Relaxed structures from a DFT study of these cases:
- an In vacancy with added H near the interface of amorphous HfO2 on amorphous In2O3
- an In vacancy near the interface of amorphous HfO2 on amorphous In2O3

They can include metastable forms and reference structures, such as a clean host or a free molecule. Learned potentials proposed many of the starting structures, and made any amorphous part.

A periodic cell (Hf40In51O158, charge -3), relaxed in r2SCAN:
249
Lattice="11 0 0 0 11 0 0 0 26.2338" pbc="T T T"
O 10.87 9.498 0.007
Hf 7.706 8.151 0.242
O 5.823 9.466 0.237
Hf 5.579 5.51 0.347
O 9.517 7.142 0.251
O 0.008 4.578 0.411
O 1.068 0.858 0.542
O 3.892 6.479 0.511
In 9.847 0.242 0.641
In 1.808 5.719 0.604
O 7.743 0.828 0.722
O 2.724 3.706 0.994
O 2.781 9.717 1.08
In 5.738 0.354 1.391
In 4.291 8.326 1.419
In 0.766 2.938 1.456
O 3.786 1.299 1.6
O 6.515 7.171 1.647
O 8.661 9.295 1.709
O 9.9 1.987 1.881
In 10.725 8.316 1.918
In 7.945 2.913 2.07
O 5.601 4.62 2.11
O 1.535 7.278 2.066
In 2.123 0.172 2.446
O 6.109 2.044 2.596
In 4.187 3.111 2.728
O 1.058 4.788 2.906
O 8.343 4.824 2.871
O 0.182 10.201 3.026
O 5.668 10.171 3.175
O 1.385 1.969 3.276
O 4.241 7.579 3.355
In 7.492 9.158 3.404
In 6.582 5.902 3.46
In 10.192 5.283 3.694
In 2.384 6.466 3.808
O 10.096 7.41 3.76
In 10.264 1.394 3.912
O 8.233 2.054 4.078
O 3.529 4.57 4.192
In 6.33 0.968 4.535
O 7.261 7.515 4.548
O 2.666 10.581 4.46
O 4.346 2.076 4.629
O 10.45 3.366 4.678
In 1.603 3.628 4.697
In 4.22 9.063 4.899
O 7.931 10.476 4.925
In 0.79 9.619 5.036
O 2.176 8.066 5.223
O 6.548 4.918 5.374
O 10.663 0.413 5.668
In 8.38 3.5 5.658
O 1.314 5.544 5.662
In 9.101 7.415 5.673
O 9.396 5.398 5.818
In 4.914 3.656 5.901
O 5.061 10.782 6.002
In 3.18 0.873 6.106
O 6.713 2.278 6.262
O 4.576 7.62 6.326
O 1.821 2.499 6.402
O 10.402 8.877 6.474
In 8.912 10.389 6.73
In 2.763 6.659 6.935
In 6.134 6.445 7.002
O 4.366 5.064 7.323
O 7.814 7.742 7.258
O 9.643 3.024 7.392
In 10.857 4.877 7.355
In 0.32 1.526 7.49
O 4.237 2.175 7.519
O 1.832 10.844 7.577
In 5.955 0.942 7.722
O 1.808 4.985 8.228
O 7.343 10.396 8.164
O 10.552 6.709 8.343
O 10.052 0.126 8.366
O 7.466 5.154 8.488
O 1.991 7.817 8.472
In 0.387 9.133 8.537
In 3.189 3.549 8.665
In 8.649 7.001 9.032
O 5.679 7.213 8.999
O 4.636 10.846 9.124
O 6.918 1.97 9.349
O 1.54 2.123 9.305
In 8.533 3.436 9.316
In 5.895 9.157 9.347
In 2.611 0.263 9.599
O 10.423 4.34 9.649
O 9.56 8.961 9.695
In 1.269 6.207 9.801
In 8.593 10.968 9.97
In 6.043 5.392 10.068
O 4.427 4.047 10.238
O 1.343 9.87 10.455
O 9.36 1.849 10.721
In 5.525 1.307 10.787
In 0.299 2.89 10.925
O 6.656 10.348 10.853
O 2.923 6.907 11.037
O 7.949 7.19 10.982
O 7.677 4.359 11.203
O 3.535 1.234 11.287
O 0.243 7.075 11.392
O 1.652 4.511 11.469
In 9.562 8.3 11.741
In 1.901 8.465 11.906
In 3.672 5.213 11.987
O 5.579 6.046 11.966
O 8.903 10.294 12.133
In 8.248 2.789 12.415
O 6.621 1.481 12.516
O 0.866 1.586 12.669
In 7.492 6.023 12.733
O 10.193 3.699 12.804
In 0.157 5.48 12.787
In 2.918 2.206 13.048
In 6.999 10.512 13.092
In 10.448 0.041 13.246
O 4.422 3.578 13.205
O 0.125 9.05 13.229
O 9.378 6.822 13.385
O 5.812 8.986 13.545
O 3.043 8.839 13.573
O 9.203 1.637 13.97
O 7.231 3.77 14.21
O 1.596 3.853 14.19
O 3.915 5.971 14.186
O 3.585 0.918 14.541
Hf 0.088 2.636 14.59
O 6.516 6.342 14.611
O 0.768 6.382 14.558
Hf 4.651 7.965 14.696
In 2.174 10.308 14.737
Hf 5.328 4.402 14.808
Hf 10.371 7.902 14.982
O 8.772 9.18 14.986
O 6.923 0.442 15.147
O 0.482 0.527 15.067
Hf 7.891 2.308 15.547
Hf 2.349 5.494 15.49
O 9.712 3.715 15.627
O 1.017 8.799 15.753
O 3.551 3.885 15.964
Hf 4.87 0.61 16.134
O 3.735 9.765 16.101
O 5.862 2.648 16.208
O 9.288 6.56 16.287
O 3.225 7.145 16.309
O 5.869 8.309 16.271
O 9.154 1.036 16.547
Hf 7.143 6.923 16.515
O 0.903 2.437 16.565
Hf 8.165 10.255 16.576
O 5.712 5.378 16.716
Hf 9.403 4.765 17.278
Hf 2.298 8.582 17.314
O 10.137 9.845 17.263
Hf 0.07 0.749 17.43
O 8.016 3.291 17.435
O 1.639 5.061 17.358
O 6.181 10.714 17.414
O 3.668 1.214 17.601
Hf 2.541 3.133 17.627
O 7.982 8.47 17.791
O 1.6 10.467 17.873
Hf 6.221 4.01 17.991
O 0.659 7.522 18.145
O 7.646 5.661 18.258
O 4.381 3.468 18.559
O 10.572 4.467 18.82
O 8.28 10.626 18.836
Hf 10.003 8.615 18.851
O 1.491 1.692 18.967
O 10.081 1.573 19.07
Hf 6.515 9.719 19.088
O 3.198 9.039 19.18
Hf 2.922 0.175 19.343
Hf 1.195 5.845 19.346
O 5.862 7.844 19.384
O 2.109 3.915 19.63
O 3.143 6.255 19.589
O 9.054 7.194 19.937
O 4.949 10.786 19.89
Hf 0.23 2.949 20.135
O 6.128 4.481 20.087
Hf 7.146 6.416 20.219
O 10.431 9.927 20.287
Hf 8.906 0.639 20.443
Hf 4.075 3.697 20.521
Hf 4.021 7.675 20.498
O 7.179 1.834 20.634
O 0.488 7.471 20.632
O 3.648 1.735 20.803
O 7.124 10.238 21.087
O 0.284 4.945 21.187
O 1.919 10.761 21.195
O 8.421 5.145 21.321
O 9.572 2.517 21.356
Hf 5.61 0.792 21.542
O 5.471 6.658 21.515
Hf 0.841 9.123 21.745
Hf 9.892 6.548 21.84
Hf 7.428 3.513 21.86
O 1.083 2.493 21.999
O 3.18 4.735 21.988
O 7.792 7.605 22.015
O 2.78 8.078 22.035
O 5.351 2.878 22.172
O 9.293 0.144 22.402
O 10.003 8.541 22.651
O 4.246 10.929 22.725
Hf 2.474 1.085 22.809
Hf 8.027 9.572 22.885
Hf 1.308 4.466 23.022
O 6.452 4.799 23.224
O 0.659 6.485 23.193
Hf 10.224 1.804 23.289
Hf 6.469 6.822 23.384
O 6.77 0.329 23.537
O 8.198 2.768 23.52
Hf 4.427 4.41 23.627
O 6.137 8.846 23.635
O 0.813 0.601 23.799
O 2.986 2.833 23.825
O 1.151 9.048 23.821
O 9.226 6.286 23.902
O 10.739 3.679 24.006
O 4.545 6.455 23.96
Hf 2.613 7.321 24.007
O 2.492 5.239 24.507
Hf 5.024 10.317 24.544
Hf 10.461 7.885 24.69
O 8.562 9.018 24.807
O 3.142 0.454 24.856
O 3.511 8.932 24.9
O 9.383 1.139 25.03
Hf 7.446 1.768 25.123
In 9.405 4.784 25.369
O 6.888 6.57 25.417
O 4.977 3.907 25.517
Hf 1.774 10.123 25.55
O 5.486 1.144 25.593
O 1.265 7.364 25.6
In 3.545 2.257 25.896
O 7.85 3.59 26.186

A periodic cell (Hf40In51O158, charge -3), relaxed in r2SCAN:
249
Lattice="11 0 0 0 11 0 0 0 26.2338" pbc="T T T"
O 10.877 9.494 0.007
O 9.524 7.121 0.214
Hf 7.709 8.169 0.219
O 5.866 9.475 0.197
Hf 5.567 5.526 0.346
O 0.045 4.595 0.405
O 3.905 6.52 0.544
In 9.877 0.261 0.608
O 1.093 0.834 0.552
In 1.831 5.75 0.596
O 7.766 0.842 0.708
O 2.742 3.715 0.992
O 2.836 9.685 1.098
In 5.762 0.359 1.363
In 0.79 2.956 1.473
In 4.391 8.345 1.509
O 3.802 1.292 1.587
O 6.513 7.208 1.66
O 8.679 9.274 1.69
O 9.927 1.995 1.864
In 10.72 8.309 1.929
In 7.967 2.914 2.066
O 5.608 4.622 2.099
O 1.519 7.262 2.097
In 2.149 0.15 2.45
O 6.125 2.039 2.587
In 4.198 3.097 2.718
O 1.06 4.772 2.927
O 8.347 4.826 2.875
O 0.198 10.184 3.026
O 5.668 10.102 3.087
O 1.41 1.949 3.277
O 4.273 7.506 3.416
In 7.497 9.105 3.374
In 6.565 5.882 3.478
In 10.196 5.279 3.718
In 2.39 6.423 3.823
O 10.066 7.405 3.772
In 10.283 1.366 3.892
O 8.251 2.029 4.058
O 3.536 4.522 4.189
In 6.353 0.929 4.5
O 2.682 10.52 4.452
O 4.362 2.017 4.606
O 7.237 7.497 4.561
O 10.453 3.341 4.658
In 1.604 3.601 4.713
O 7.948 10.449 4.87
In 4.226 8.978 4.968
In 0.802 9.571 5.028
O 2.196 8.018 5.254
O 6.563 4.852 5.367
O 10.696 0.387 5.65
In 8.397 3.469 5.652
O 1.33 5.506 5.689
In 9.051 7.382 5.698
O 9.425 5.372 5.849
In 4.937 3.572 5.888
O 5.077 10.723 5.95
In 3.192 0.833 6.076
O 6.732 2.208 6.252
O 1.857 2.476 6.413
O 4.608 7.585 6.445
O 10.39 8.837 6.453
In 8.952 10.402 6.674
In 2.773 6.61 6.972
In 6.123 6.293 7.093
O 9.665 2.941 7.35
O 4.343 4.965 7.281
O 7.779 7.627 7.311
In 10.88 4.853 7.408
In 0.356 1.492 7.501
O 4.265 2.085 7.544
O 1.857 10.809 7.534
In 5.972 0.819 7.673
O 7.364 10.265 8.059
O 10.074 0.083 8.341
O 1.835 4.985 8.283
O 7.483 5.054 8.447
O 10.616 6.716 8.384
O 2.037 7.816 8.501
In 0.367 9.056 8.524
In 3.216 3.512 8.658
In 8.684 6.86 9.037
O 5.663 7.035 9.097
O 4.678 10.689 9.081
In 8.551 3.269 9.245
In 5.978 8.997 9.21
O 7.052 1.658 9.325
O 1.576 2.098 9.324
In 2.645 0.199 9.526
O 10.393 4.305 9.558
O 9.549 8.902 9.654
In 1.35 6.232 9.869
In 8.607 10.932 9.932
O 4.354 4.144 10.248
In 6.151 5.268 10.203
O 1.331 9.877 10.436
In 5.635 0.955 10.756
O 9.474 1.769 10.782
O 6.727 10.079 10.82
In 0.293 2.967 10.921
O 7.617 4.015 10.952
O 8.007 7.101 10.987
O 2.99 7.005 11.116
O 3.631 1.097 11.217
O 1.592 4.613 11.489
O 0.307 7.111 11.47
In 9.643 8.324 11.69
In 1.929 8.553 11.943
In 3.65 5.258 11.992
O 8.969 10.284 12.063
O 5.685 5.746 12.172
In 8.182 2.79 12.434
O 6.671 1.267 12.49
O 0.948 1.706 12.706
O 10.147 3.755 12.796
In 3.037 2.09 12.916
In 0.068 5.571 12.927
In 7.214 6.878 12.912
In 10.467 0.164 13.138
In 7.125 10.345 13.174
O 4.258 3.642 13.263
O 0.25 9.225 13.287
O 9.351 7.084 13.449
O 6.002 8.608 13.391
O 3.177 9.07 13.527
O 9.199 1.662 13.982
O 7.086 3.542 14.199
O 3.945 6.127 14.245
O 1.422 4.116 14.276
O 3.588 0.972 14.569
Hf 0.063 2.73 14.568
O 0.703 6.584 14.659
In 2.141 10.412 14.748
Hf 5.336 4.452 14.778
O 6.7 6.13 14.769
Hf 4.514 8.123 14.787
O 8.656 9.368 14.751
O 0.441 0.612 15.08
Hf 10.344 8.135 15.092
O 6.825 0.422 15.151
Hf 2.323 5.586 15.505
Hf 7.859 2.288 15.584
O 9.634 3.73 15.622
O 1.127 8.889 15.747
O 3.504 3.952 15.961
O 6.039 8.463 16.076
O 3.765 9.801 16.087
Hf 4.86 0.679 16.175
O 5.827 2.644 16.298
O 9.212 6.642 16.334
O 3.27 7.238 16.367
Hf 8.039 10.187 16.502
O 9.079 0.939 16.579
O 0.839 2.498 16.59
Hf 7.084 6.904 16.589
O 5.62 5.397 16.785
O 10.039 9.576 16.948
Hf 0.027 0.793 17.349
Hf 9.374 4.808 17.268
O 8 3.315 17.442
O 1.621 5.136 17.363
Hf 2.237 8.611 17.382
O 6.181 10.794 17.488
O 3.601 1.229 17.612
Hf 2.51 3.204 17.622
O 7.871 8.469 17.812
O 1.478 10.488 17.907
Hf 6.187 4.009 18.008
O 0.616 7.579 18.163
O 7.622 5.653 18.292
O 4.344 3.466 18.573
O 10.55 4.505 18.809
Hf 9.879 8.689 18.793
O 8.409 10.502 18.825
O 10.063 1.597 19.03
O 1.474 1.748 18.964
Hf 6.531 9.741 19.117
O 3.156 9.11 19.203
O 5.828 7.876 19.349
Hf 2.886 0.229 19.358
Hf 1.159 5.894 19.366
O 2.09 3.974 19.633
O 3.106 6.334 19.567
O 9.055 7.229 19.91
O 4.933 10.787 19.916
Hf 0.214 2.981 20.118
O 6.089 4.501 20.104
Hf 7.13 6.441 20.224
O 10.448 9.937 20.257
Hf 8.924 0.65 20.426
Hf 4.052 3.707 20.53
Hf 4.008 7.726 20.493
O 7.178 1.837 20.593
O 0.508 7.457 20.685
O 3.628 1.751 20.806
O 7.151 10.268 21.067
O 0.259 4.96 21.199
O 1.898 10.799 21.205
O 9.563 2.532 21.331
O 8.407 5.167 21.293
Hf 5.606 0.809 21.546
O 5.467 6.715 21.508
Hf 0.83 9.146 21.732
Hf 7.42 3.522 21.828
Hf 9.883 6.568 21.838
O 1.073 2.524 21.994
O 3.174 4.766 21.993
O 7.795 7.627 21.992
O 2.78 8.106 22.038
O 5.348 2.878 22.164
O 9.307 0.163 22.376
O 10.003 8.565 22.643
O 4.241 10.951 22.726
Hf 2.458 1.099 22.82
Hf 8.036 9.594 22.88
Hf 1.294 4.484 23.03
O 6.442 4.815 23.19
O 0.633 6.494 23.234
Hf 10.221 1.836 23.273
Hf 6.489 6.831 23.383
O 6.776 0.337 23.514
O 8.181 2.772 23.488
Hf 4.425 4.427 23.627
O 6.153 8.857 23.618
O 0.796 0.637 23.795
O 2.983 2.849 23.827
O 1.155 9.073 23.812
O 9.188 6.311 23.878
O 10.72 3.708 24.007
O 4.561 6.467 23.968
Hf 2.628 7.342 23.997
O 2.497 5.261 24.51
Hf 5.034 10.326 24.533
Hf 10.477 7.903 24.677
O 8.578 9.038 24.798
O 3.135 0.449 24.864
O 3.534 8.941 24.876
O 9.382 1.156 25.007
Hf 7.454 1.798 25.114
In 9.418 4.847 25.396
O 6.891 6.574 25.422
O 4.984 3.922 25.512
O 5.496 1.16 25.574
O 1.302 7.422 25.607
Hf 1.806 10.084 25.583
In 3.546 2.257 25.891
O 7.876 3.604 26.177

A periodic cell (Hf40In51O158, charge -3), relaxed in r2SCAN:
249
Lattice="11 0 0 0 11 0 0 0 26.2338" pbc="T T T"
O 10.881 9.523 0.01
O 9.53 7.17 0.245
Hf 7.713 8.184 0.206
O 5.88 9.493 0.169
Hf 5.568 5.54 0.33
O 0.011 4.612 0.384
O 1.045 0.879 0.576
In 1.829 5.747 0.594
O 3.911 6.526 0.598
In 9.841 0.269 0.676
O 7.733 0.836 0.725
O 2.716 3.723 1.002
O 2.839 9.715 1.104
In 5.73 0.361 1.376
In 0.739 2.962 1.427
O 3.792 1.33 1.616
O 6.482 7.234 1.63
In 4.408 8.371 1.551
O 8.674 9.335 1.665
O 9.836 2.058 1.93
In 10.738 8.338 1.909
In 7.885 3.041 2.088
O 5.679 4.59 2.08
O 1.548 7.289 2.077
In 2.115 0.194 2.447
O 6.152 1.979 2.656
In 4.229 3.127 2.7
O 8.293 4.969 2.826
O 1.005 4.793 2.888
O 5.497 9.933 2.959
O 0.237 10.171 3.015
O 1.319 1.996 3.264
In 7.462 9.264 3.321
In 6.479 6.033 3.455
O 4.344 7.443 3.483
In 10.145 5.346 3.643
In 2.394 6.498 3.799
O 10.103 7.465 3.754
In 10.221 1.611 3.971
O 3.546 4.612 4.111
O 8.228 2.358 4.193
O 7.224 7.662 4.525
O 2.689 10.652 4.473
In 6.385 1.157 4.649
O 4.35 2.171 4.645
In 1.671 3.64 4.621
O 8.009 10.685 4.699
O 10.525 3.537 4.869
In 4.287 9.138 4.862
In 0.836 9.684 5.019
O 2.273 8.133 5.23
O 6.455 5.074 5.383
O 10.697 0.549 5.647
O 1.432 5.626 5.596
In 9.037 7.571 5.632
O 9.287 5.551 5.725
In 8.296 3.7 5.818
In 4.804 3.793 5.885
O 5.159 10.867 5.862
In 3.277 0.9 6.169
O 1.869 2.535 6.347
O 6.662 2.489 6.352
O 10.384 8.983 6.414
O 4.688 8.061 6.616
In 8.994 10.604 6.567
In 10.95 4.917 6.974
In 6.087 6.483 7.015
In 2.786 6.854 6.963
O 4.258 5.283 7.225
O 7.707 7.941 7.249
In 0.396 1.633 7.52
O 4.22 2.395 7.543
O 9.719 3.198 7.519
O 1.854 10.933 7.565
O 7.415 10.756 7.863
In 5.983 1.308 7.975
O 1.726 4.976 8.196
O 10.429 6.502 8.194
O 10.125 0.177 8.34
In 5.867 9.251 8.43
O 7.507 5.241 8.511
O 1.796 7.836 8.454
In 0.477 9.411 8.547
O 4.576 10.859 8.662
In 3.152 3.672 8.767
In 8.661 7.133 8.938
O 5.643 7.293 8.946
O 1.586 2.168 9.323
In 8.651 3.616 9.438
O 6.924 2.267 9.508
In 2.83 0.383 9.637
In 0.998 6.189 9.687
O 9.667 8.938 9.68
In 8.613 10.929 9.882
O 4.561 4.285 10.192
O 10.476 4.455 10.204
In 6.194 5.759 10.157
O 6.792 9.925 10.265
O 1.507 9.989 10.413
O 9.416 1.808 10.653
O 2.773 6.837 10.932
O 8.061 6.893 10.93
In 0.379 2.727 11.044
O 3.73 1.532 11.179
In 5.549 2.629 11.15
O 7.452 4.144 11.345
O 0.203 7.06 11.388
O 1.882 4.25 11.682
In 9.478 8.236 11.738
In 1.822 8.466 11.8
In 3.711 5.373 12.024
O 5.645 6.16 12.085
O 8.703 10.184 12.126
O 6.653 1.339 12.327
In 6.546 10.293 12.27
In 8.366 2.558 12.411
In 0.2 5.361 12.665
O 0.943 1.549 12.778
In 7.581 5.768 12.833
O 10.181 3.62 12.915
In 2.89 2.353 13.013
O 4.598 3.583 13.07
O 0.01 8.983 13.21
O 9.376 6.729 13.38
O 2.927 8.858 13.482
O 5.675 9.036 13.503
In 9.87 10.648 13.806
O 9.181 1.571 14.045
O 7.22 3.618 14.162
O 3.956 5.964 14.205
O 1.592 3.818 14.292
O 3.547 0.966 14.504
O 0.821 6.325 14.452
Hf 0.105 2.53 14.588
In 2.082 10.374 14.601
O 6.713 6.103 14.71
Hf 4.503 8.063 14.701
Hf 5.385 4.378 14.856
Hf 10.41 7.733 14.952
O 0.377 0.435 15.137
O 8.895 9.206 15.082
O 6.885 0.49 15.329
Hf 2.358 5.436 15.482
Hf 7.872 2.284 15.608
O 9.719 3.653 15.675
O 0.962 8.778 15.713
O 3.577 3.849 15.94
O 3.676 9.737 15.955
Hf 4.862 0.589 16.076
O 5.896 8.278 16.129
O 5.848 2.701 16.238
O 9.289 6.536 16.323
O 3.193 7.146 16.28
O 9.156 0.997 16.562
O 0.937 2.369 16.564
Hf 7.12 6.892 16.558
Hf 8.085 10.266 16.66
O 5.65 5.394 16.778
Hf 9.394 4.717 17.291
Hf 2.253 8.588 17.257
O 1.665 5.022 17.353
O 10.088 9.86 17.398
O 5.986 10.538 17.427
Hf 0.057 0.716 17.455
O 7.996 3.264 17.494
O 3.67 1.179 17.59
Hf 2.548 3.08 17.62
O 7.955 8.471 17.853
O 1.601 10.449 17.865
Hf 6.199 4.008 18.023
O 0.681 7.469 18.109
O 7.632 5.637 18.285
O 4.372 3.431 18.579
O 10.585 4.444 18.818
O 8.098 10.797 18.789
Hf 10.042 8.528 18.87
O 1.49 1.667 18.982
O 10.075 1.563 19.084
O 3.189 9.005 19.135
Hf 6.457 9.7 19.124
Hf 2.919 0.153 19.336
Hf 1.21 5.812 19.335
O 5.836 7.796 19.365
O 2.1 3.887 19.634
O 3.155 6.2 19.61
O 9.05 7.135 19.944
O 4.904 10.734 19.964
Hf 0.224 2.93 20.144
O 6.097 4.483 20.119
Hf 7.13 6.402 20.233
O 10.348 9.899 20.285
Hf 8.868 0.646 20.429
Hf 4.051 3.691 20.534
Hf 4.001 7.663 20.479
O 0.473 7.481 20.591
O 7.144 1.844 20.665
O 3.642 1.726 20.813
O 7.121 10.238 21.098
O 0.284 4.945 21.19
O 1.891 10.755 21.186
O 8.406 5.133 21.346
O 9.555 2.512 21.358
O 5.451 6.678 21.536
Hf 5.592 0.791 21.576
Hf 0.821 9.123 21.739
Hf 9.886 6.532 21.839
Hf 7.406 3.51 21.884
O 1.074 2.494 22.006
O 3.167 4.742 22.008
O 7.786 7.603 22.007
O 2.758 8.073 22.016
O 5.323 2.88 22.208
O 9.278 0.149 22.402
O 9.997 8.532 22.644
O 4.22 10.935 22.749
Hf 2.455 1.08 22.82
Hf 8.028 9.571 22.87
Hf 1.3 4.465 23.033
O 6.438 4.805 23.241
O 0.657 6.492 23.194
Hf 10.211 1.799 23.292
Hf 6.461 6.831 23.383
O 6.755 0.338 23.543
O 8.192 2.775 23.538
Hf 4.417 4.409 23.637
O 6.141 8.851 23.629
O 0.796 0.602 23.798
O 2.959 2.836 23.838
O 1.15 9.057 23.809
O 9.222 6.295 23.9
O 10.726 3.681 24.004
O 4.545 6.454 24.003
Hf 2.612 7.328 23.989
O 2.478 5.251 24.526
Hf 5.026 10.317 24.557
Hf 10.466 7.898 24.685
O 8.581 9.035 24.793
O 3.121 0.452 24.887
O 3.513 8.935 24.874
O 9.385 1.154 25.051
Hf 7.441 1.769 25.136
In 9.392 4.788 25.355
O 6.902 6.576 25.419
O 4.951 3.926 25.534
O 5.468 1.171 25.599
O 1.29 7.412 25.605
Hf 1.799 10.078 25.577
In 3.521 2.266 25.897
O 7.838 3.603 26.189

A periodic cell (Hf40In51O158, charge -1), relaxed in r2SCAN:
249
Lattice="11 0 0 0 11 0 0 0 26.2338" pbc="T T T"
O 9.526 7.121 0.231
Hf 5.746 5.41 0.35
Hf 7.687 8.12 0.279
O 5.795 9.394 0.284
O 0.002 4.544 0.431
O 1.013 0.87 0.54
In 1.871 5.612 0.52
O 4.008 6.324 0.454
In 9.807 0.217 0.708
O 7.731 0.867 0.759
O 2.73 3.645 0.964
O 2.72 9.782 1.028
In 4.037 8.227 1.26
In 0.761 2.89 1.433
In 5.751 0.276 1.454
O 3.831 1.287 1.638
O 6.672 6.961 1.592
O 8.652 9.314 1.708
In 10.849 8.255 1.835
O 1.735 7.253 1.933
O 9.884 1.954 2.004
In 7.927 2.87 2.118
O 5.729 4.479 2.109
In 2.122 0.175 2.453
O 6.175 1.924 2.726
In 4.293 3.06 2.772
O 8.396 4.778 2.814
O 1.116 4.758 2.884
O 0.26 10.09 2.966
O 4.312 7.618 3.234
O 1.384 1.96 3.269
O 5.738 10.21 3.322
In 6.652 5.844 3.444
In 7.574 9.249 3.466
In 10.23 5.172 3.611
O 10.237 7.311 3.634
In 2.487 6.468 3.733
In 10.281 1.5 4.059
O 3.631 4.6 4.121
O 8.275 2.191 4.276
O 7.327 7.505 4.459
O 2.742 10.624 4.458
In 1.788 3.588 4.623
In 6.41 0.985 4.694
O 4.391 2.134 4.741
In 4.276 9.104 4.791
O 10.632 3.427 4.899
In 0.838 9.622 4.983
O 2.234 8.078 5.134
O 8.029 10.486 5.076
O 6.563 4.933 5.427
In 9.21 7.431 5.477
O 1.501 5.556 5.583
O 10.855 0.408 5.66
O 9.377 5.425 5.69
In 8.333 3.551 5.911
In 3.221 0.881 6.138
In 4.968 3.632 6.081
O 5.112 10.795 6.089
O 4.593 7.639 6.214
O 1.889 2.533 6.413
O 10.473 8.831 6.438
O 6.715 2.264 6.477
In 0.043 4.826 6.92
In 6.177 6.561 6.883
In 2.839 6.66 6.896
O 7.906 7.913 7.045
In 8.769 10.051 6.979
O 4.395 5.124 7.393
In 0.337 1.551 7.458
O 9.791 3.19 7.596
O 1.88 10.862 7.622
O 4.211 2.12 7.683
In 5.902 0.807 7.898
O 1.722 4.89 8.245
O 9.987 0.205 8.332
O 1.714 7.648 8.302
In 0.551 9.332 8.437
O 7.512 5.186 8.452
O 10.151 5.963 8.489
O 7.357 10.285 8.551
In 3.136 3.533 8.786
In 8.507 7.191 8.899
O 5.901 7.262 8.895
O 1.479 2.086 9.332
O 4.67 10.678 9.267
O 9.806 8.761 9.401
O 6.852 1.778 9.549
In 9.094 4.166 9.477
In 2.698 0.296 9.632
In 0.99 6.208 9.705
In 8.576 0.57 9.881
In 6.024 5.377 9.932
In 6.006 9.043 9.859
O 4.534 4.014 10.23
O 1.427 9.851 10.391
O 9.413 2.351 10.666
O 10.769 4.718 10.696
O 2.689 6.706 10.937
O 7.767 7.772 10.856
In 5.462 1.187 10.996
In 0.474 2.785 11.117
O 7.781 4.796 11.31
O 3.477 1.158 11.397
O 0.184 7.241 11.417
In 9.616 8.585 11.515
O 6.041 10.164 11.549
O 2.167 3.811 11.713
O 5.429 6.393 11.705
In 1.922 8.422 11.804
O 8.983 10.58 11.775
In 3.712 5.193 11.929
O 6.816 1.594 12.489
In 8.22 3.088 12.506
In 7.249 6.561 12.612
In 10.691 5.667 12.713
O 0.779 1.525 12.843
In 2.923 2.352 13.042
O 10.127 3.788 13.145
O 4.589 3.62 13.216
O 0.234 9.185 13.235
In 7.22 10.64 13.175
O 9.168 7.154 13.292
In 10.297 0.037 13.406
O 3.168 8.883 13.412
O 6.163 8.805 13.908
O 9.122 1.659 14.043
O 3.619 6.044 14.029
O 1.568 3.851 14.335
O 7.241 3.746 14.425
O 3.543 0.972 14.539
O 6.181 6.294 14.54
O 8.861 9.667 14.531
Hf 0.06 2.64 14.641
O 0.536 6.423 14.57
Hf 4.374 7.863 14.636
In 2.16 10.371 14.596
Hf 5.315 4.317 14.882
Hf 10.354 8.104 14.995
O 6.828 0.441 15.135
O 0.448 0.514 15.228
Hf 2.187 5.466 15.413
O 6.426 8.661 15.364
Hf 7.888 2.243 15.66
O 1.141 8.841 15.657
O 9.67 3.545 15.827
O 3.533 3.936 15.985
O 3.802 9.686 15.989
Hf 4.832 0.627 16.143
O 9.021 6.413 16.114
O 5.804 2.607 16.274
O 3.31 7.136 16.269
Hf 7.088 6.809 16.394
Hf 8.028 10.094 16.429
O 9.114 0.801 16.639
O 0.908 2.475 16.635
O 5.661 5.376 16.769
O 9.778 8.969 16.845
Hf 9.307 4.74 17.334
O 1.632 5.069 17.341
Hf 2.304 8.592 17.286
Hf 0.074 0.843 17.408
O 7.229 8.438 17.497
O 6.21 10.842 17.455
O 3.527 1.095 17.575
Hf 2.545 3.167 17.64
O 7.964 3.22 17.567
Hf 6.186 3.986 18.046
O 1.228 10.297 18.016
O 0.755 7.476 18.062
O 7.596 5.665 18.247
O 4.383 3.326 18.587
O 10.556 4.488 18.812
O 8.512 10.226 18.78
Hf 10.167 8.663 18.898
O 10.024 1.593 19.045
O 1.463 1.676 18.986
O 3.196 9.085 19.109
Hf 6.526 9.728 19.078
Hf 1.209 5.838 19.307
Hf 2.881 0.173 19.4
O 5.806 7.924 19.464
O 2.109 3.921 19.611
O 3.141 6.291 19.55
O 8.985 7.353 19.781
O 4.937 10.778 19.914
Hf 0.198 2.955 20.135
O 6.088 4.493 20.088
Hf 7.113 6.453 20.208
Hf 8.929 0.572 20.428
O 10.497 10.008 20.355
Hf 4.074 3.662 20.542
O 0.42 7.529 20.529
Hf 3.996 7.705 20.495
O 7.195 1.814 20.593
O 3.611 1.707 20.828
O 7.187 10.264 21.033
O 0.272 4.957 21.161
O 8.435 5.162 21.217
O 1.934 10.746 21.23
O 9.565 2.493 21.354
O 5.43 6.654 21.48
Hf 5.631 0.782 21.557
Hf 7.45 3.51 21.82
Hf 9.879 6.561 21.821
Hf 0.84 9.126 21.773
O 1.071 2.498 21.989
O 3.171 4.724 21.967
O 7.787 7.578 21.983
O 2.745 8.104 22.018
O 5.367 2.857 22.139
O 9.277 0.157 22.405
O 9.984 8.542 22.632
O 4.25 10.932 22.741
Hf 2.488 1.105 22.815
Hf 8.022 9.575 22.898
Hf 1.296 4.467 22.991
O 6.446 4.817 23.148
O 0.69 6.521 23.096
Hf 10.207 1.813 23.31
Hf 6.416 6.839 23.354
O 6.766 0.329 23.527
O 8.177 2.769 23.507
Hf 4.425 4.417 23.616
O 6.11 8.865 23.579
O 0.814 0.615 23.819
O 3.006 2.837 23.806
O 1.128 9.057 23.835
O 9.283 6.261 23.861
O 4.5 6.468 23.891
O 10.734 3.693 23.997
Hf 2.581 7.323 23.993
O 2.479 5.228 24.487
Hf 5.013 10.302 24.56
Hf 10.442 7.884 24.682
O 8.536 8.99 24.793
O 3.153 0.475 24.852
O 3.48 8.918 24.935
O 9.367 1.159 25.066
Hf 7.433 1.792 25.139
O 6.897 6.575 25.342
In 9.41 4.808 25.392
O 5.046 3.849 25.459
Hf 1.712 10.21 25.51
O 5.508 1.082 25.632
O 1.222 7.279 25.569
In 3.61 2.247 25.902
O 7.809 3.639 26.192
O 10.849 9.492 26.219
